Relaxed surfaces of GeZn15Sn8Si8As32 (P-4)

Miller indices refer to the conventional cell with roughly a = 11.5 Å, c = 11.3 Å. A slab's termination, or an adsorbate's site, needn't be the most stable one. Unless it was free, the lattice is the bulk crystal's, which may come from another functional.

A (110) slab (64 As, 2 Ge, 16 Si, 16 Sn and 30 Zn atoms), relaxed in r2SCAN with the first 64 atoms held:
128
Lattice="11.4235 0 0 0 16.2458 0 0 0 28.685" pbc="T T F"
As 9.903 3.998 11.212
As 4.196 8.055 11.215
As 9.911 12.111 11.213
As 4.206 16.171 11.209
As 9.812 0.063 11.33
Zn 2.885 2.024 11.271
Si 8.534 2.053 11.295
Si 2.854 6.09 11.326
Zn 8.561 6.093 11.318
Si 8.569 10.145 11.315
Zn 2.863 10.153 11.317
Si 2.889 14.193 11.295
Zn 8.538 14.169 11.323
As 4.182 4.123 11.428
As 9.906 8.181 11.433
As 4.21 12.238 11.407
Ge 0 0 13.348
Sn 5.712 0 13.348
As 7.217 2.138 13.273
Zn 5.702 4.068 13.349
Sn 11.419 4.084 13.346
As 1.518 6.208 13.29
Zn 0 8.123 13.348
Sn 5.712 8.123 13.348
As 7.228 10.256 13.28
Zn 5.702 12.178 13.347
Sn 11.419 12.162 13.35
As 1.611 14.228 13.285
As 1.611 2.017 13.41
As 7.228 5.99 13.415
As 1.518 10.038 13.405
As 7.217 14.107 13.422
As 4.21 4.008 15.288
As 9.906 8.065 15.263
As 4.182 12.123 15.268
Si 2.889 2.053 15.4
Zn 8.538 2.077 15.372
Zn 2.863 6.093 15.378
Si 8.569 6.101 15.38
Si 2.854 10.155 15.37
Zn 8.561 10.153 15.377
Zn 2.885 14.221 15.424
Si 8.534 14.193 15.401
As 9.812 16.183 15.365
As 4.206 0.074 15.486
As 9.911 4.135 15.483
As 4.196 8.191 15.48
As 9.903 12.248 15.484
As 1.521 2.136 17.345
As 7.242 6.203 17.348
As 1.512 10.258 17.335
Sn 0.004 0.002 17.432
Zn 5.722 -0.001 17.416
Zn 0.006 4.061 17.409
Sn 5.738 4.061 17.409
Sn 0.004 8.121 17.386
Zn 5.722 8.124 17.403
Sn 5.685 12.184 17.409
Zn 11.418 12.184 17.409
As 7.214 14.305 17.356
As 7.242 1.92 17.471
As 1.521 5.987 17.473
As 7.214 10.064 17.463
As 1.512 14.111 17.483
As 4.339 0.101 6.997
As 4.306 3.959 7.044
As 10.062 4.174 6.996
As 4.347 8.225 7.003
As 4.308 12.071 7.043
As 10.063 12.29 7
As 10.044 8.014 7.053
As 10.029 16.142 7.053
Zn 8.995 2.101 7.729
Zn 3.269 6.152 7.733
Zn 9.001 10.203 7.728
Zn 3.281 14.263 7.728
Si 3.292 1.975 7.775
Si 9.003 6.038 7.781
Si 3.285 10.088 7.778
Si 9.013 14.153 7.79
Zn 5.601 0.037 9.133
Zn 11.306 4.116 9.145
Zn 5.6 8.163 9.15
Zn 11.312 12.209 9.146
Sn 0.051 0.016 9.225
As 1.487 2.203 9.239
As 7.203 6.255 9.242
As 1.49 10.306 9.247
Sn 5.738 12.191 9.241
As 7.202 14.374 9.245
Sn 5.713 4.093 9.259
Sn 0.013 8.137 9.275
As 7.188 1.924 9.367
As 1.49 5.981 9.397
As 7.213 10.033 9.381
As 1.492 14.086 9.394
As 9.864 4.044 19.349
As 4.145 8.107 19.34
As 9.85 12.159 19.338
As 4.14 16.218 19.346
Si 2.834 6.117 19.445
Si 8.559 10.153 19.437
Si 8.573 2.04 19.452
Zn 2.772 2.075 19.536
As 4.177 4.134 19.539
Zn 8.493 6.152 19.529
As 9.932 8.188 19.512
Zn 2.732 10.171 19.499
Si 2.849 14.209 19.464
Zn 8.473 14.242 19.539
As 9.898 0.053 19.55
As 4.167 12.226 19.551
Zn 0.423 0.083 21.001
Zn 6.12 4.176 20.976
Sn 6.114 7.992 21.019
Sn 0.371 12.005 21.046
Zn 6.124 12.287 20.976
Sn 6.115 16.115 21.014
Sn 0.382 3.943 21.066
As 7.368 2.11 21.466
As 1.601 6.229 21.464
As 7.381 10.227 21.468
As 1.659 14.245 21.488
Ge 11.247 8.088 21.709
As 1.594 9.897 21.691
As 1.716 1.937 21.792
As 7.428 6 21.789
As 7.415 14.12 21.799

A (110) slab (64 As, 2 Ge, 16 Si, 16 Sn and 30 Zn atoms), relaxed in r2SCAN with the first 57 atoms held:
128
Lattice="11.4235 0 0 0 16.2458 0 0 0 30.7416" pbc="T T F"
As 4.196 0.068 11.409
As 9.903 4.125 11.412
Zn 2.885 6.099 11.353
As 4.206 8.197 11.414
As 9.911 12.258 11.411
Zn 5.722 0.001 13.331
As 1.512 2.135 13.264
Sn 5.685 4.061 13.337
Zn 11.418 4.061 13.337
As 7.214 6.182 13.284
Zn 5.722 8.122 13.344
As 1.521 10.259 13.274
Zn 0.006 12.184 13.337
Sn 5.738 12.184 13.337
As 7.242 14.326 13.276
Sn 0.004 16.244 13.315
As 7.214 1.941 13.391
As 1.512 5.988 13.411
Sn 0.004 8.125 13.36
As 7.242 10.043 13.399
As 1.521 14.11 13.401
Zn 2.885 2.024 15.322
Si 8.534 2.053 15.346
As 9.903 3.998 15.263
As 4.196 8.055 15.266
As 9.911 12.111 15.264
Si 2.889 14.193 15.346
As 4.206 16.171 15.26
As 9.812 0.063 15.381
Si 2.854 6.09 15.377
Zn 8.561 6.093 15.369
Si 8.569 10.145 15.366
Zn 2.863 10.153 15.369
Zn 8.538 14.169 15.374
As 4.182 4.123 15.479
As 9.906 8.181 15.484
As 4.21 12.238 15.458
As 7.217 2.138 17.324
As 1.518 6.208 17.341
As 7.228 10.256 17.331
As 1.611 14.228 17.336
Ge 0 0 17.399
Sn 5.712 0 17.399
Zn 5.702 4.068 17.4
Sn 11.419 4.084 17.397
Zn 0 8.123 17.399
Sn 5.712 8.123 17.399
Zn 5.702 12.178 17.398
Sn 11.419 12.162 17.401
As 1.611 2.017 17.462
As 7.228 5.99 17.467
As 1.518 10.038 17.457
As 7.217 14.107 17.473
As 4.21 4.008 19.34
As 9.906 8.065 19.314
As 4.182 12.123 19.319
As 9.812 16.183 19.416
As 10.073 0.083 7.073
As 10.081 3.918 7.128
As 10.029 12.062 7.138
As 10.19 8.204 7.318
Si 9.028 1.941 7.839
Zn 8.997 14.249 7.816
Zn 9.038 6.032 7.87
Si 9.022 10.147 7.95
Sn 5.317 8.03 8.935
Sn 5.368 16.173 8.983
As 1.598 14.353 9.143
Zn 0.083 0.058 9.153
As 7.181 1.921 9.249
As 1.674 1.975 9.227
As 1.668 6.21 9.179
As 7.127 10.047 9.237
Sn 0.126 4.094 9.323
As 1.626 10.04 9.271
Sn 0.114 12.245 9.318
As 7.159 6.087 9.417
Ge 0.12 8.062 9.372
As 7.176 14.209 9.433
Zn 6.091 3.969 9.712
Zn 6.066 12.115 9.734
As 4.163 3.969 11.193
As 4.138 12.134 11.211
As 9.949 16.192 11.178
Si 2.809 1.973 11.272
Zn 8.58 2.021 11.318
Si 8.545 6.06 11.32
As 9.887 8.084 11.257
Si 2.838 10.098 11.322
Zn 8.56 10.206 11.299
Si 8.588 14.236 11.322
Zn 2.782 14.286 11.255
Zn 2.87 6.106 19.424
Si 2.863 10.141 19.419
Zn 8.516 10.092 19.441
Si 2.916 2.014 19.494
Zn 8.453 2.057 19.465
As 9.872 4.132 19.536
Si 8.525 6.146 19.453
As 9.879 12.22 19.541
Si 8.502 14.185 19.453
Zn 2.911 14.25 19.502
As 4.279 0.065 19.575
As 4.243 8.191 19.551
Zn 0.372 4.139 21.021
Zn 0.377 12.258 21.035
As 1.47 2.035 21.342
As 1.471 10.156 21.323
Sn 5.871 3.989 21.442
Sn 5.819 12.145 21.425
As 7.401 6.137 21.513
As 1.456 6.192 21.482
As 7.214 9.958 21.466
As 1.451 14.315 21.506
As 7.421 14.257 21.527
As 7.336 1.846 21.592
Zn 5.741 7.987 21.607
Zn 5.803 16.156 21.609
Sn 11.07 8.197 21.747
Sn 11.083 0.074 21.858
Zn 3.321 2.017 22.948
Si 3.304 6.15 22.89
Zn 3.306 10.141 22.933
Si 3.31 14.289 22.908
As 4.36 4.184 23.608
As 4.352 12.311 23.615
As 4.336 8.015 23.671
As 4.37 16.144 23.667

A (101) slab (64 As, 2 Ge, 16 Si, 16 Sn and 30 Zn atoms), relaxed in r2SCAN with the first 64 atoms held:
128
Lattice="11.4875 0 0 0 16.2006 0 0 0 28.7599" pbc="T T F"
As 1.471 13.994 11.172
As 7.15 14.104 11.19
Si 0 4.005 11.342
Si 5.736 3.962 11.335
Sn 5.744 8.01 11.34
Zn 11.45 12.019 11.339
Zn 5.744 12.054 11.336
Ge 0 16.11 11.34
Zn 5.744 16.106 11.336
As 7.054 1.979 11.415
As 1.382 2.088 11.445
As 7.204 5.837 11.362
As 1.462 5.86 11.359
Sn 0 8.028 11.359
As 1.558 10.132 11.388
As 7.3 10.114 11.386
As 4.273 3.962 13.207
As 10.028 3.985 13.219
Zn 2.9 1.918 13.412
Zn 8.588 1.97 13.36
Zn 2.876 5.97 13.355
Zn 8.61 5.983 13.369
As 4.188 8.043 13.445
Si 2.877 10.03 13.361
Si 8.611 10.019 13.372
As 4.349 11.898 13.388
As 10.073 11.9 13.394
Sn 2.886 14.064 13.38
Sn 8.598 14.06 13.373
As 4.434 16.173 13.41
As 10.105 0.003 13.52
As 9.93 8.046 13.462
As 1.414 10.042 15.242
As 7.139 10.036 15.24
Zn 0.037 7.986 15.35
As 1.46 1.766 15.426
As 7.214 1.753 15.404
Sn 0 3.937 15.39
Sn 5.744 3.918 15.371
As 1.565 6.033 15.429
As 7.281 6.032 15.425
Zn 5.743 7.983 15.385
Zn 0 12.041 15.394
Zn 5.744 12.037 15.39
Si 0 16.089 15.436
Si 5.751 16.083 15.393
As 1.316 14.107 15.477
As 7.057 14.097 15.483
As 10.017 7.808 17.323
As 4.284 16.099 17.268
As 10.026 16.096 17.291
Zn 2.877 1.905 17.425
Zn 8.612 1.89 17.412
Si 2.903 5.927 17.392
Si 8.584 5.927 17.391
As 4.337 7.826 17.434
Sn 2.889 10.008 17.402
Sn 8.601 10.016 17.406
Zn 2.873 14.056 17.42
Zn 8.615 14.056 17.421
As 4.206 3.96 17.486
As 9.923 3.964 17.487
As 4.43 12.118 17.45
As 10.171 12.112 17.461
As 1.535 2.08 6.946
Sn 11.261 12.158 6.889
As 7.348 1.985 7.004
As 1.567 6.182 7.088
As 7.307 6.154 7.117
As 1.438 9.986 7.121
As 7.291 9.85 7.177
As 1.72 14.087 7.162
As 7.542 14.181 7.307
Zn 0.605 16.174 7.644
Zn 6.254 4.031 7.74
Zn 0.49 4.118 7.722
Zn 6.193 0.009 7.806
Si 0.48 8.049 7.803
Si 6.151 7.937 7.87
Sn 6.132 12.055 7.851
Sn 2.849 1.972 9.134
Si 2.864 14.135 9.143
Zn 2.815 6.003 9.221
As 4.244 8.063 9.201
As 10.036 8.062 9.185
Zn 2.748 10.055 9.184
Sn 8.578 2.021 9.256
Zn 8.589 6.032 9.281
Zn 8.697 10.138 9.305
As 10.082 12.135 9.346
As 10.103 16.011 9.311
As 4.408 4.089 9.37
As 10.172 4.106 9.378
As 4.109 12.105 9.446
Si 8.692 14.018 9.374
As 4.308 15.999 9.358
As 1.37 5.921 19.272
As 7.243 5.986 19.329
As 1.432 2.008 19.425
Zn 5.815 4.014 19.401
As 1.462 13.821 19.426
As 7.201 13.836 19.433
Sn 5.773 16.006 19.45
As 7.243 1.978 19.454
Zn 11.293 3.95 19.531
Zn 5.689 7.899 19.522
Ge 11.356 7.944 19.464
As 1.315 10.003 19.521
Si 5.704 11.976 19.494
Si 11.389 11.993 19.526
Sn 0.015 15.985 19.489
As 7.055 9.995 19.551
Si 3.225 1.855 20.836
Si 9.032 1.898 20.93
Zn 3.339 9.947 21.017
Zn 9.105 10.005 20.976
Zn 3.285 13.947 20.997
Zn 9.023 13.941 21.003
Sn 3.302 5.978 21.065
As 4.571 11.98 21.515
As 4.441 3.682 21.568
As 10.29 7.914 21.572
As 10.343 12.006 21.573
As 4.262 16.14 21.615
As 10.009 16.108 21.634
As 10.126 3.727 21.676
Sn 8.447 5.917 21.728
As 4.563 8.004 21.797

A (111) slab (64 As, 2 Ge, 16 Si, 16 Sn and 30 Zn atoms), relaxed in r2SCAN with the first 64 atoms held:
128
Lattice="16.2006 0 0 8.055 14.0562 0 0 0 25.2322" pbc="T T F"
Zn 2.072 1.2 10.488
Zn 6.085 1.187 10.467
Sn 10.195 1.188 10.483
Si 14.236 1.198 10.49
Si 4.05 4.72 10.489
Ge 8.146 4.72 10.487
Zn 12.236 4.691 10.465
Sn 16.227 4.71 10.503
Zn 14.205 8.233 10.499
Zn 18.254 8.233 10.492
Sn 6.102 8.256 10.487
Si 10.183 8.274 10.486
Zn 20.273 11.748 10.487
Zn 8.127 11.751 10.483
Sn 12.192 11.759 10.472
Si 16.228 11.753 10.494
As 4.07 2.445 11.182
As 10.262 6.019 11.198
As 16.212 9.473 11.181
As 22.275 12.975 11.169
As 16.21 2.225 11.324
As 18.395 5.904 11.345
As 12.15 9.284 11.314
As 8.284 9.421 11.347
As 18.214 12.769 11.32
As 14.357 12.943 11.346
As 12.356 2.381 11.351
As 5.967 5.789 11.37
As 14.124 5.966 11.424
As 20.192 9.488 11.414
As 10.078 12.985 11.402
As 8.053 2.335 11.472
Sn 4.118 2.386 13.797
Si 8.167 2.36 13.835
Zn 12.214 2.384 13.801
Zn 16.269 2.44 13.786
Sn 10.192 5.904 13.818
Si 14.226 5.907 13.797
Zn 18.286 5.91 13.791
Zn 8.149 9.417 13.794
Zn 12.201 9.417 13.794
Sn 16.246 9.415 13.797
Si 20.294 9.411 13.789
Si 10.183 12.917 13.76
Zn 14.22 12.927 13.792
Zn 18.255 12.925 13.801
Sn 22.295 12.922 13.781
Zn 6.137 5.896 13.852
As 0.247 0.07 14.53
As 8.16 0.096 14.509
As 14.213 3.628 14.491
As 4.093 7.137 14.476
As 10.151 10.651 14.485
As 10.149 3.412 14.627
As 16.212 6.93 14.621
As 6.076 10.442 14.614
As 12.146 13.956 14.609
As 12.144 0.118 14.731
As 6.289 3.559 14.668
As 18.222 3.643 14.731
As 12.357 7.094 14.667
As 8.082 7.151 14.734
As 18.418 10.595 14.657
As 14.141 10.66 14.731
Sn 16.179 0.062 6.617
Sn 12.061 7.013 6.607
Sn 18.168 10.696 6.608
Sn 6.067 3.576 6.685
Si 10.127 3.608 6.993
Si 4.053 0.106 7.099
Si 22.242 10.653 7.114
Zn 8.003 0.138 7.727
Zn 13.993 3.605 7.735
Si 16.177 7.121 7.697
Zn 9.975 10.673 7.725
Zn 12.193 0.013 7.758
As 10.109 1.327 7.845
Zn 2.096 3.478 7.767
As 16.165 4.78 7.809
Zn 8.121 7.091 7.809
Zn 20.146 7.113 7.751
As 6.027 8.358 7.819
Zn 14.207 10.613 7.75
As 12.102 11.862 7.811
As 14.163 8.172 7.946
As 2.077 1.087 8.005
As 5.927 1.239 7.999
As 8.195 4.64 8.036
As 11.964 4.75 8.025
As 18.101 8.316 7.958
As 20.277 11.659 8.004
As 7.908 11.795 7.995
As 14.242 1.253 8.121
As 4.097 4.766 8.132
As 10.182 8.303 8.12
As 16.238 11.831 8.129
As 6.04 2.22 16.909
As 12.134 5.665 16.946
As 18.167 9.268 16.89
Zn 3.947 0.491 17.016
Zn 16.039 7.56 17.031
Si 12.274 0.375 17.098
Ge 16.34 0.388 17.089
Sn 8.249 0.624 17.09
Si 18.242 3.886 17.114
Zn 10.113 3.996 17.057
Sn 14.307 4.026 17.058
Si 8.193 7.395 17.147
Sn 20.311 7.551 17.066
Sn 10.154 11.004 17.144
Si 14.235 10.969 17.131
Zn 22.362 10.952 17.151
Zn 6.01 4.501 17.823
Zn 12.296 7.974 17.776
Zn 18.117 11.544 17.811
As 12.371 12.209 17.94
As 14.234 1.477 17.977
As 10.499 1.696 18.037
As 16.453 5.202 17.992
As 6.332 8.608 18.037
As 20.388 12.279 17.993
As 2.032 1.666 18.068
As 8.265 5.265 18.094
As 8.063 12.251 18.121
As 3.724 5.205 18.246
As 9.967 8.612 18.195
As 15.883 12.341 18.23
As 14.428 8.933 18.286

A (201) slab (64 As, 2 Ge, 16 Si, 16 Sn and 30 Zn atoms), relaxed in r2SCAN with the first 48 atoms held:
128
Lattice="11.4875 0 0 0 25.5724 0 0 0 24.5615" pbc="T T F"
As 4.206 0.628 10.442
As 9.923 0.632 10.441
As 7.054 7.032 10.443
As 1.382 7.146 10.437
As 4.188 13.427 10.447
As 9.93 13.435 10.462
As 1.316 19.822 10.453
As 7.057 19.815 10.462
Ge 0 5.046 11.027
Zn 5.744 5.041 11.024
Zn 2.876 11.432 11.018
Zn 8.61 11.449 11.028
Zn 0 17.837 11.029
Zn 5.744 17.832 11.027
Zn 2.877 24.232 11.035
Zn 8.612 24.214 11.027
As 1.471 2.985 11.538
As 7.15 3.096 11.52
As 4.273 9.481 11.514
As 10.028 9.506 11.518
As 1.414 15.892 11.518
As 7.139 15.886 11.519
As 4.284 22.279 11.522
As 10.026 22.284 11.544
Zn 5.744 1.197 12.308
Zn 11.45 1.165 12.322
Zn 8.588 7.64 12.29
Zn 0.037 13.977 12.272
Zn 5.743 13.984 12.306
Zn 2.873 20.39 12.313
Zn 8.615 20.389 12.313
Zn 2.9 7.607 12.356
As 4.434 5.761 12.97
As 1.565 12.149 12.965
As 7.281 12.147 12.961
As 4.43 18.561 12.955
As 10.171 18.559 12.967
As 7.3 24.945 12.969
As 1.558 24.963 12.966
As 10.105 5.824 13.065
Sn 8.598 3.745 13.604
Sn 2.886 3.751 13.61
Sn 0 10.149 13.593
Sn 5.744 10.125 13.581
Sn 2.889 16.545 13.578
Sn 8.601 16.553 13.579
Sn 5.744 22.935 13.593
Sn 0 22.959 13.605
As 1.805 1.764 7.706
As 4.61 8.177 7.749
As 10.355 8.221 7.722
As 7.602 1.871 7.752
As 1.725 14.595 7.754
As 7.53 14.604 7.764
As 4.664 20.987 7.762
Sn 2.545 6.323 8.038
Zn 0.209 3.391 8.081
Sn 8.294 6.398 8.098
Zn 2.967 9.781 8.108
Zn 8.712 9.823 8.124
Sn 5.448 12.778 8.105
Sn 11.149 12.759 8.1
Zn 5.862 16.176 8.142
Sn 2.611 19.158 8.137
Sn 8.201 19.298 8.093
As 9.486 21.796 8.102
Sn 11.175 25.525 8.079
Zn 5.871 3.376 8.155
Zn 0.078 16.189 8.167
Zn 2.977 22.526 8.184
Sn 5.795 25.39 8.2
As 7.468 23.18 9.125
As 9.908 4.423 9.23
As 4.12 4.441 9.263
As 1.232 10.819 9.263
As 6.955 10.818 9.283
As 4.1 17.191 9.284
As 9.829 17.293 9.266
As 1.217 23.596 9.274
Si 2.916 2.443 9.676
Si 11.414 8.886 9.727
Si 8.626 2.434 9.807
Si 5.718 8.826 9.751
Si 2.84 15.216 9.751
Si 8.616 15.275 9.77
Si 5.773 21.6 9.778
Si 11.368 21.679 9.763
As 10.04 1.718 14.228
As 7.198 8.136 14.236
As 1.468 20.958 14.239
As 4.114 1.521 14.32
As 4.278 14.509 14.262
As 1.299 7.933 14.353
As 9.845 14.329 14.405
As 7.169 20.861 14.416
Si 5.832 6.334 14.932
Si 2.903 12.691 14.89
Si 0.109 19.148 14.887
Si 8.615 25.529 14.915
Si 11.389 6.03 14.999
Si 8.387 12.396 14.995
Si 5.527 19.046 14.959
Si 2.657 25.226 14.981
Ge 0.465 14.977 15.413
As 6.933 17.137 15.607
As 1.409 4.329 15.729
As 10.024 10.791 15.72
As 4.289 23.641 15.722
As 10.26 23.935 15.712
Zn 0.345 2.097 15.795
As 7.575 4.826 15.786
Zn 9.006 8.55 15.786
As 4.62 11.173 15.793
As 1.864 17.658 15.786
Zn 3.261 21.445 15.792
Zn 5.864 1.461 15.882
Zn 3.068 7.84 15.902
Zn 6.033 14.803 15.869
Zn 9.107 21.492 15.884
As 1.229 13.021 16.538
Zn 8.754 18.363 16.496
As 9.575 6.3 16.562
As 3.831 19.233 16.618
As 0.871 25.409 16.636
As 6.614 12.58 16.653
As 7.678 0.54 16.942
As 10.525 19.81 16.91
As 4.876 6.903 16.96
